Cubic Ca6ZrSe2S6 from first principles

This crystal was derived from Ca6HfS8 (Fm-3m; itself a constructed crystal) by replacing 25% of the S by Se in an ordered pattern, then replacing Hf by Zr.

How was it computed?
The DFT code relaxed the cell in HSE06, with the DFT code's soft PAW datasets, plane waves to 420 eV, Gaussian smearing of 0.02 eV. A copy was also relaxed with r2SCAN and the hybrid HISS+SOC.

Computing times, on virtual CPUs of a shared AMD EPYC server
Method | k-points | One run
HSE06 | 4×4×4 | 38 s on 4 CPUs
r2SCAN | 4×4×4 | 41 s on 1 CPU
HISS+SOC | 2×2×2 | 2.2 min on 4 CPUs
One run is the wall time to compute the 15-atom cell from scratch, at fixed geometry with those k-points, plus any analysis of its bands, orbitals and charges, which differs between methods. Semilocal runs correct the energies, forces and stresses of HISS+SOC for a coarse k-mesh, and a single run's time leaves them out.

The formation energy's elemental references include the S8 molecule. HISS is a doubly range-separated hybrid on PBE, with exact exchange only at middle range.

Where are the atoms?
The crystal is cubic (Fm-3m). Its primitive cell in fractional coordinates:
a, b, c = 8.109, 8.109, 8.109 Å; α, β, γ = 60°, 60°, 60°
Se 0.25 0.25 0.25
Se 0.75 0.75 0.75
S 0.7732 0.2268 0.2268
S 0.2268 0.7732 0.7732
S 0.2268 0.7732 0.2268
S 0.7732 0.2268 0.7732
S 0.2268 0.2268 0.7732
S 0.7732 0.7732 0.2268
Ca 0.5 0 0
Ca 0.5 0 0.5
Ca 0 0.5 0.5
Ca 0 0.5 0
Ca 0.5 0.5 0
Ca 0 0 0.5
Zr 0 0 0

Ca has 4 S at 2.88 and 2 Se at 2.87 Å; Zr has 6 S at 2.60 Å.

What does the calculation predict?
Property | Method and value
Band gap (eV) | HSE06 gives 3.07, r2SCAN gives 2.46, HISS+SOC gives 3.48
Formation energy (eV/atom) | HSE06 gives −2.175, r2SCAN gives −2.297
Volume per atom (Å³) | HSE06 gives 25.13, r2SCAN gives 25.07, HISS+SOC gives 25.08
Bulk modulus (GPa) | HISS+SOC gives 52
Harmonic-mean electron mass (m_e) | r2SCAN gives 0.675, HISS+SOC gives 0.603
Harmonic-mean hole mass (m_e) | r2SCAN gives 0.64, HISS+SOC gives 0.62

In HSE06 the gap is direct.

What is known of its stability?
At 0 K, HSE06 finds no imaginary vibration at the zone centre.